Relaxed structures: amorphous Ge33Te61Se6

A learned potential made each cell by melting and quenching, and DFT then relaxed it at 0 K.

A cell of the glass, with its volume free (33 Ge, 6 Se and 61 Te atoms), relaxed in r2SCAN+rVV10:
100
Lattice="14.939 0 0 0 14.939 0 0 0 14.939" pbc="T T T"
Ge 10.239 10.162 0.179
Te 4.088 13.429 0.375
Te 8.569 14.434 0.425
Ge 9.97 7.69 0.592
Te 1.321 13.487 0.663
Te 4.01 6.112 0.765
Ge 1.472 7.068 0.942
Te 13.032 0.622 1.004
Se 10.257 3.115 0.983
Ge 7.157 12.28 1.307
Te 1.586 9.808 1.374
Te 4.405 10.039 1.423
Ge 0.677 0.906 1.54
Te 7.188 5.236 1.493
Te 7.57 7.961 1.643
Ge 11.324 13.166 1.622
Ge 12.186 4.347 1.664
Te 5.026 2.173 2.006
Te 13.313 9.662 2.038
Ge 2.895 3.994 2.408
Te 9.326 11.011 2.512
Te 11.306 6.622 2.552
Te 0.531 5.876 3.053
Ge 13.422 12.126 3.088
Te 4.405 7.763 3.251
Ge 12.343 1.2 3.483
Te 6.341 13.636 3.592
Ge 3.599 0.373 3.685
Se 1.348 1.663 3.68
Se 12.748 3.494 3.836
Te 10.057 14.899 4.029
Ge 6.964 5.083 4.131
Ge 1.832 9.727 4.186
Te 14.351 8.319 4.408
Ge 4.591 11.67 4.501
Te 4.382 5.014 4.637
Te 0.717 12.154 4.555
Se 11.812 11.566 4.937
Se 13.673 0.136 5.151
Te 8.031 7.201 5.241
Te 8.494 3.238 5.285
Ge 8.205 12.844 5.357
Se 4.563 1.804 5.505
Ge 11.71 13.82 5.756
Te 6.743 10.552 5.925
Te 11.89 6.161 6.263
Ge 13.271 10.122 6.407
Ge 9.378 5.371 6.5
Te 1.197 4.545 6.623
Te 3.428 13.01 6.694
Te 4.568 7.369 7.035
Ge 4.893 0.184 7.181
Te 10.995 9.105 7.383
Te 7.382 14.329 7.577
Te 0.891 8.76 7.675
Te 0.893 0.519 7.767
Ge 2.258 6.542 7.948
Te 14.46 11.908 8.06
Ge 5.76 11.699 8.159
Te 10.942 13.898 8.24
Te 8.416 2.066 8.538
Ge 0.285 2.952 8.486
Te 12.648 2.774 8.616
Ge 12.02 5.274 8.748
Ge 10.554 11.326 8.76
Te 4.321 9.45 9.093
Te 9.39 4.978 9.207
Te 4.653 1.525 9.448
Te 8.431 8.379 9.771
Te 8.075 11.137 9.793
Ge 2.221 0.808 9.974
Te 5.845 5.362 9.96
Ge 0.229 8.056 10.112
Ge 5.976 7.907 10.502
Te 2.208 6.434 10.57
Te 12.806 6.991 10.581
Ge 13.911 11.606 10.589
Te 1.232 3.029 10.913
Ge 8.319 0.971 11.009
Te 11.501 10.922 11.173
Te 6.467 14.001 11.586
Te 2.119 13.839 11.72
Te 10.462 14.518 11.698
Te 0.603 9.96 11.81
Te 14.306 13.906 11.793
Te 4.67 11.08 11.941
Te 12.611 3.204 12.596
Ge 6.564 5.292 12.603
Te 7.97 2.877 12.926
Te 5.212 8.583 12.942
Ge 8.554 13.263 13.051
Te 4.243 4.219 13.324
Te 10.211 6.487 13.265
Te 8.328 10.656 13.42
Ge 10.325 3.884 13.671
Te 14.68 6.611 13.929
Te 4.349 1.183 14.407
Te 12.414 11.499 14.553
Ge 13.893 4.231 14.701
Te 1.241 2.852 14.79

A cell of the glass, with its volume free (33 Ge, 6 Se and 61 Te atoms), relaxed in r2SCAN+rVV10:
100
Lattice="15.0734 0 0 0 15.0734 0 0 0 15.0734" pbc="T T T"
Te 2.585 10.846 0.149
Ge 5.543 7.889 0.29
Te 14.408 11.433 0.399
Te 9.666 4.993 0.623
Te 9.22 12.862 0.973
Te 12.894 0.115 1.249
Te 5.638 4.908 1.293
Te 12.908 8.14 1.495
Te 7.906 8.541 1.454
Te 1.64 14.559 1.982
Te 13.528 3.942 2.081
Te 5.504 0.587 2.242
Ge 0.528 5.576 2.202
Ge 11.73 5.874 2.167
Ge 2.948 12.35 2.354
Te 3.391 8.226 2.463
Ge 14.308 13.122 2.507
Ge 7.861 5.932 2.571
Te 5.482 13.008 2.937
Ge 4.088 5.787 3.197
Te 11.082 12.602 3.161
Se 2.162 4.384 3.51
Te 14.675 7.591 3.55
Te 8.436 3.059 3.743
Te 6.462 9.593 3.733
Te 10.765 9.971 3.793
Te 1.337 11.263 4.2
Se 10.823 6.37 4.356
Te 4.484 1.875 4.468
Ge 8.813 0.439 4.754
Ge 2.887 9.26 4.871
Ge 8.549 10.346 5.105
Te 11.503 0.58 5.213
Te 5.715 6.126 5.207
Te 0.316 1.476 5.412
Ge 10.081 4.338 5.389
Ge 6.442 3.301 5.683
Te 4.794 10.605 6.13
Te 8.314 12.739 6.127
Ge 11.726 2.786 6.539
Te 14.19 3.652 6.578
Te 2.041 7.526 6.649
Te 13.434 8.803 6.814
Te 3.571 14.187 6.773
Te 12.686 12.948 6.939
Se 8.101 8.987 7.022
Se 8.663 5.195 7.105
Te 7.672 1.036 7.199
Ge 1.955 1.041 7.422
Ge 4.266 6.197 7.531
Te 1.474 12.443 7.478
Te 3.189 3.401 7.555
Ge 10.298 12.217 7.743
Ge 8.629 3.164 8.393
Te 11.495 7.666 8.381
Ge 9.858 9.784 8.428
Te 13.756 10.923 8.559
Ge 4.302 9.718 8.655
Te 11.12 2.814 9.087
Te 5.801 7.703 9.234
Se 0.852 0.781 9.555
Te 2.005 8.782 9.621
Te 9.655 13.917 9.614
Ge 4.604 2.972 9.726
Ge 1.51 13.572 9.811
Te 14.184 6.475 9.928
Te 5.48 0.469 10.168
Te 5.397 11.645 10.192
Te 6.983 3.992 10.267
Ge 3.751 13.608 10.821
Ge 12.939 13.764 10.815
Te 0.867 4.509 10.927
Te 8.856 9.838 10.851
Te 10.059 5.7 11.348
Ge 9.546 12.237 11.581
Te 0.141 12.323 11.648
Te 13.309 1.089 11.924
Ge 12.535 6.319 11.924
Te 3.593 3.528 12.078
Ge 5.34 9.439 12.136
Ge 8.495 0.72 12.232
Te 2.67 8.97 12.333
Te 12.664 8.835 12.523
Ge 4.935 1.343 12.685
Te 11.856 12.353 12.94
Te 6.763 6.774 13.127
Te 7.782 13.286 13.152
Te 3.671 14.231 13.381
Ge 0.284 4.587 13.516
Se 12.973 4.738 13.624
Ge 9.284 6.723 13.617
Ge 14.585 0.394 14.071
Te 10.298 1.503 14.105
Te 7.007 1.853 14.129
Ge 0.937 13.295 14.224
Te 10.512 8.947 14.327
Te 5.384 10.667 14.615
Te 1.065 2.437 14.779
Ge 11.018 14.213 14.773
Te 1.466 6.449 14.948

A cell of the glass, with its volume free (33 Ge, 6 Se and 61 Te atoms), relaxed in r2SCAN+rVV10:
100
Lattice="14.8268 0 0 0 14.8268 0 0 0 14.8268" pbc="T T T"
Ge 0.55 4.083 0.199
Te 12.237 14.253 0.247
Ge 1.765 11.17 0.253
Te 4.554 11.368 0.291
Te 11.858 4.285 0.745
Te 10.486 8.305 1.189
Te 5.784 0.24 1.574
Ge 10.458 1.21 1.742
Te 1.539 13.85 1.652
Te 13.643 10.603 1.934
Ge 7.63 13.057 1.865
Ge 9.817 5.663 2.015
Te 4.174 7.879 1.994
Te 1.671 9.036 2.005
Ge 11.204 12.546 2.318
Te 8.353 3.253 2.638
Te 12.675 8.119 2.881
Ge 0.841 2.042 3.116
Te 3.665 3.122 3.183
Se 9.358 14.22 3.158
Te 7.399 6.809 3.315
Te 12.596 1.456 3.734
Te 2.305 12.217 3.813
Ge 4.769 0.855 3.873
Te 6.307 11.775 3.913
Te 0.214 4.531 4.057
Te 12.987 13.567 4.145
Ge 6.52 4.425 4.374
Te 10.169 10.071 4.508
Te 11.192 5.557 4.587
Te 5.203 8.529 4.572
Ge 9.805 3.256 5.113
Ge 3.079 14.346 5.089
Te 6.989 1.06 5.246
Se 1.331 1.162 5.493
Ge 2.365 3.709 5.538
Ge 9.074 6.955 5.612
Te 14.52 7.664 5.708
Ge 8.167 11.296 5.677
Te 4.072 6.268 6.006
Te 14.114 10.404 6.029
Te 3.186 10.193 6.125
Ge 13.109 1.419 6.702
Te 8.034 4.585 6.693
Ge 11.602 10.242 6.694
Te 9.068 13.488 6.706
Ge 2.113 7.921 6.799
Te 13.929 4.103 6.979
Te 6.87 9.719 7.344
Te 4.151 13.6 7.32
Ge 5.722 0.854 7.498
Te 10.551 1.706 7.607
Te 4.655 3.158 7.848
Te 11.093 8.092 8.131
Te 11.069 12.283 8.227
Ge 2.423 2.032 8.85
Ge 8.736 8.837 9.001
Te 0.996 12.494 8.979
Se 7.224 0.243 9.235
Se 12.655 4.615 9.323
Te 2.081 8.423 9.415
Te 13.918 0.854 9.686
Te 7.94 6.433 9.683
Ge 11.817 2.459 9.778
Te 5.304 7.227 9.84
Te 14.41 7.556 10.021
Te 13.555 11.533 10.298
Te 2.008 4.312 10.406
Se 3.524 0.614 10.632
Te 8.348 10.574 10.924
Te 4.907 11.987 10.865
Ge 5.839 1.033 11.015
Te 10.282 14.085 11.073
Ge 2.278 12.332 11.245
Te 6.343 3.501 11.621
Ge 13.002 13.917 11.559
Ge 14.283 5.274 11.67
Te 10.23 2.376 11.91
Ge 1.287 1.659 12.109
Te 11.817 6.676 12.146
Ge 3.907 4.187 12.264
Ge 5.595 7.954 12.381
Te 1.905 9.92 12.375
Te 10.886 10.471 12.483
Ge 4.496 10.19 12.733
Te 6.543 14.094 12.844
Te 8.096 8.122 13.091
Te 1.05 13.816 13.061
Te 13.831 2.79 13.209
Ge 10.512 4.685 13.306
Se 0.569 6.218 13.747
Ge 10.059 13.908 13.685
Te 4.28 6.253 13.844
Te 13.425 9.981 14.039
Te 2.92 2.63 14.154
Te 8.365 1.005 14.298
Te 8.21 5.531 14.359
Te 9.038 11.615 14.485
Ge 12.963 7.174 14.668
Ge 3.72 14.05 14.692

A cell of the glass, with its volume free (33 Ge, 6 Se and 61 Te atoms), relaxed in r2SCAN+rVV10:
100
Lattice="14.9468 0 0 0 14.9468 0 0 0 14.9468" pbc="T T T"
Ge 11.299 9.974 0.039
Te 10.92 12.57 0.046
Ge 10.147 2.429 0.223
Te 1.65 0.103 0.291
Te 12.135 5.742 0.363
Te 6.046 8.888 0.44
Te 0.045 12.78 0.493
Te 12.437 1.116 0.848
Ge 6.714 3.128 0.957
Te 0.863 8.1 1.333
Te 5.61 14.071 1.54
Te 0.736 3.852 1.722
Te 9.328 4.254 1.934
Te 4.443 5.247 1.9
Te 8.685 11.712 2.374
Ge 3.127 14.356 2.407
Te 7.729 7.613 2.469
Te 11.766 9.388 2.562
Ge 13.87 2.353 2.822
Ge 0.209 6.153 2.889
Te 9.472 0.497 3.032
Te 12.458 6.235 3.132
Te 3.705 9.268 3.199
Te 1.838 12.207 3.294
Ge 5.296 7.181 3.511
Ge 6.186 11.909 3.492
Ge 6.899 0.333 3.558
Ge 9.317 9.597 3.902
Te 2.886 1.34 4.144
Te 12.385 13.638 4.14
Te 0.198 0.464 4.166
Te 6.234 2.688 4.261
Ge 9.103 2.94 4.369
Te 12.3 3.563 4.505
Te 9.183 6.358 4.848
Se 1.246 6.748 4.898
Ge 9.543 13.366 4.956
Se 6.815 13.621 5.254
Se 14.616 10.416 5.6
Se 5.164 6.135 5.687
Ge 4.014 9.99 5.693
Te 3.218 12.496 5.723
Te 6.629 9.968 5.852
Ge 0.569 4.637 6.047
Ge 12.344 0.657 6.165
Ge 12.907 12.019 6.15
Ge 7.348 6.428 6.626
Te 10.597 11.003 6.737
Te 2.992 3.757 6.931
Te 9.769 0.377 7.101
Te 2.795 8.47 7.464
Te 8.192 4.094 7.571
Ge 0.763 10.127 7.729
Te 5.388 0.91 7.782
Se 11.181 6.609 7.774
Te 1.298 1.796 7.886
Te 13.444 13.802 7.99
Te 7.296 8.457 8.305
Te 0.463 5.899 8.595
Ge 10.557 13.198 8.617
Te 1.872 12.14 9.037
Te 7.545 12.679 8.98
Ge 6.324 2.963 9.071
Ge 13.038 7.131 9.132
Te 12.65 2.748 9.424
Te 13.774 9.617 9.396
Ge 10.151 5.137 9.533
Ge 0.215 3.426 9.601
Ge 6.158 14.656 9.957
Te 4.73 4.662 10.295
Te 8.012 6.713 10.588
Te 10.445 10.498 10.687
Te 4.949 10.026 10.917
Ge 7.804 10.851 10.973
Te 7.572 1.807 11.158
Te 2.109 10.403 11.165
Te 4.075 14.186 11.433
Te 12.136 6.505 11.51
Te 10.875 14.691 11.458
Ge 10.026 8.119 11.586
Te 1.645 2.977 11.793
Ge 12.166 2.02 11.882
Te 0.296 6.784 12.338
Ge 5.805 3.507 12.405
Ge 5.15 12.052 12.574
Te 3.697 6.81 12.77
Te 10.518 3.777 12.937
Te 12.733 13.279 12.975
Te 7.634 12.433 13.094
Ge 1.782 12.813 13.3
Te 14.272 2.123 13.478
Ge 1.892 5.055 13.704
Se 13.298 9.683 13.72
Te 7.42 5.033 13.883
Te 9.342 8.465 14.073
Te 4.245 2.555 14.196
Ge 14.009 7.512 14.494
Te 8.122 0.943 14.569
Ge 5.34 6.513 14.728
Te 3.688 11.55 14.653

A cell of the glass, with its volume free (33 Ge, 6 Se and 61 Te atoms), relaxed in r2SCAN+rVV10:
100
Lattice="14.9476 0 0 0 14.9476 0 0 0 14.9476" pbc="T T T"
Te 0.477 14.902 0.092
Te 6.452 11.264 0.407
Te 9.827 3.745 0.47
Te 3.884 8.257 0.723
Se 8.154 14.922 0.749
Te 2.362 3.506 0.821
Ge 3.831 10.984 1.018
Te 11.865 6.713 1.062
Te 4.166 14.704 1.145
Ge 12.696 13.582 1.297
Ge 14.432 6.44 1.369
Te 11.286 9.7 1.506
Te 6.056 5.112 1.731
Te 10.187 12.41 1.91
Ge 6.368 7.859 1.984
Te 0.167 4.115 2.44
Te 12.43 1.113 2.484
Ge 8.663 4.876 2.781
Te 0.335 8.411 2.903
Ge 5.223 13.019 3.097
Ge 5.77 1.795 3.226
Te 2.81 7.39 3.302
Te 9.356 8.415 3.289
Te 2.841 11.804 3.576
Te 13.92 12.522 3.668
Te 1.604 1.216 3.81
Te 8.521 2.368 3.905
Ge 14.164 0.163 4.178
Ge 11.278 12.116 4.29
Te 7.957 10.497 4.501
Te 12.562 4.493 4.696
Te 4.774 3.807 4.807
Te 11.691 8.274 5.242
Te 5.394 14.806 5.183
Ge 11.381 2.033 5.257
Se 10.251 14.032 5.413
Te 8.021 6.251 5.619
Te 1.521 5.132 5.833
Ge 2.838 0.191 5.877
Ge 8.159 3.709 6.178
Te 1.859 12.813 6.164
Ge 10.66 10.597 6.279
Te 13.546 0.872 6.709
Ge 13.995 5.232 6.715
Ge 10.403 6.598 7.008
Ge 7.076 9.624 7.065
Ge 11.799 13.876 7.219
Te 5.867 2.989 7.257
Te 13.079 11.653 7.283
Te 1.447 9.011 7.451
Te 13.395 7.654 7.559
Te 10.232 2.98 7.674
Ge 2.271 6.403 7.945
Te 3.938 10.362 7.869
Te 2.426 1.688 8.007
Ge 8.515 0.883 8.063
Te 7.157 12.145 8.101
Te 4.813 6.318 8.337
Te 9.055 8.391 8.6
Te 13.975 3.861 8.921
Te 10.517 14.465 9.475
Te 4.152 0.156 9.609
Ge 4.664 8.592 9.647
Ge 11.018 10.042 9.644
Ge 9.248 12.007 9.702
Te 1.577 12.229 9.825
Te 8.017 5.026 9.954
Ge 0.957 9.701 10.032
Te 0.812 5.78 10.078
Te 7.378 2.285 10.195
Te 13.713 8.632 10.959
Se 14.392 0.516 11.101
Te 6.49 9.703 11.084
Te 2.67 8.2 11.329
Se 12.539 12.41 11.297
Te 2.437 3.261 11.494
Ge 14.764 13.155 11.482
Te 10.077 5.571 11.64
Te 3.104 0.496 12.15
Te 9.723 1.423 12.12
Te 6.365 14.056 12.146
Te 10.38 9.472 12.338
Te 8.555 12.209 12.296
Ge 12.752 10.433 12.549
Se 4.968 6.065 12.669
Ge 13.638 0.93 13.333
Ge 5.604 8.399 13.304
Te 13.489 3.502 13.448
Te 3.021 11.672 13.488
Se 6.049 2.524 13.598
Ge 1.071 4.076 13.606
Ge 0.658 12.637 13.773
Ge 8.712 5.647 13.861
Te 0.59 6.658 13.928
Te 11.35 14.814 13.93
Ge 6.411 4.827 14.017
Ge 8.263 1.882 14.255
Te 7.986 8.111 14.668
Ge 6.191 13.817 14.749
Te 13.971 10.795 14.822

A cell of the glass, with its volume free (33 Ge, 6 Se and 61 Te atoms), relaxed in r2SCAN+rVV10:
100
Lattice="14.9463 0 0 0 14.9463 0 0 0 14.9463" pbc="T T T"
Te 8.284 1.404 0.137
Se 6.999 5.237 0.08
Te 5.059 9.673 0.158
Te 5.254 13.696 0.262
Te 9.602 12.181 0.396
Te 9.021 8.102 0.516
Se 10.754 4.581 0.906
Ge 8.569 3.794 1.197
Ge 6.266 0.749 1.594
Te 12.359 8.837 1.644
Ge 14.73 1.64 1.702
Ge 1.769 8.71 1.704
Te 4.122 7.502 1.761
Te 1.308 14.414 1.836
Te 4.411 2.566 1.946
Ge 6.48 11.32 1.917
Ge 12.586 0.435 2.119
Ge 7.959 9.338 2.586
Te 2.247 11.173 2.623
Ge 10.369 12.48 2.88
Te 12.919 12.965 3.111
Te 1.055 3.143 3.383
Te 10.716 1.62 3.491
Se 8.053 3.779 3.515
Ge 5.865 4.889 3.549
Te 0.424 7.3 3.452
Te 10.156 10.113 3.923
Te 4.665 10.797 3.874
Te 6.717 14.708 3.97
Ge 9.307 14.438 4.055
Te 6.751 7.907 4.513
Te 11.907 5.146 4.737
Te 2.596 7.363 5.23
Ge 14.657 4.2 5.398
Te 9.08 6.476 5.35
Te 12.887 7.808 5.648
Te 1.361 14.398 5.756
Te 3.384 1.272 6.124
Se 13.339 2.092 6.215
Te 5.639 4.054 6.153
Te 14.44 10.451 6.325
Ge 7.688 2.112 6.525
Te 7.497 10.798 6.632
Te 9.831 14.394 6.613
Ge 11.762 3.816 7.026
Ge 1.653 9.11 6.984
Ge 10.634 7.807 7.079
Te 1.982 3.485 7.184
Te 5.083 7.637 7.397
Te 3.329 11.093 7.629
Ge 7.26 5.761 7.762
Ge 7.929 13.066 7.83
Te 5.537 14.067 7.829
Ge 9.315 9.603 8.13
Ge 0.398 14.861 8.134
Te 9.411 3.489 8.19
Ge 14.787 2.366 8.277
Te 13.184 13.48 8.509
Ge 13.528 9.346 8.732
Te 13.242 4.897 8.884
Te 0.725 7.583 8.891
Te 6.693 1.364 8.992
Ge 5.729 9.761 9.038
Ge 11.848 0.862 9.311
Se 10.755 11.132 9.251
Te 11.127 6.726 9.45
Te 3.687 6.407 9.782
Te 8.029 8.186 9.878
Ge 9.07 12.724 10.001
Te 2.093 14.314 10.07
Ge 2.602 11.577 10.202
Ge 4.305 2.878 10.325
Te 6.068 4.944 10.376
Te 0.125 10.439 10.739
Te 10.174 14.734 11.147
Te 13.822 1.624 11.189
Te 4.195 8.935 11.258
Te 2.248 4.559 11.688
Te 13.455 12.593 11.672
Te 7.831 11.408 11.842
Te 4.988 11.889 11.774
Ge 0.428 14.505 12.244
Se 10.638 3.225 12.361
Te 11.697 9.31 12.651
Te 5.126 1.908 12.818
Te 13.081 5.808 12.934
Te 2.387 1.731 13.35
Ge 12.507 2.21 13.413
Te 2.29 12.134 13.428
Ge 10.412 5.436 13.5
Te 6.928 8.408 13.576
Te 3.203 5.718 14.114
Te 1.045 8.556 14.117
Ge 13.374 8.032 14.233
Te 13.994 12.138 14.485
Te 11.688 0.087 14.617
Ge 5.061 3.901 14.671
Ge 2.817 14.392 14.655
Te 14.283 3.521 14.817
Ge 11.781 10.749 14.817
